Relaxed crystal structures

Pd2AuIn2 (Cmc21), relaxed in r2SCAN:
{"group": "Cmc2_1", "cell": {"a": 4.378, "b": 14.879, "c": 5.556}, "sites": [["Pd", "4a", 0, 0.0305, 0], ["Pd", "4a", 0, 0.1632, 0.4576], ["Au", "4a", 0, 0.3713, 0.2793], ["In", "4a", 0, 0.2164, 0.9775], ["In", "4a", 0, 0.4349, 0.786]]}
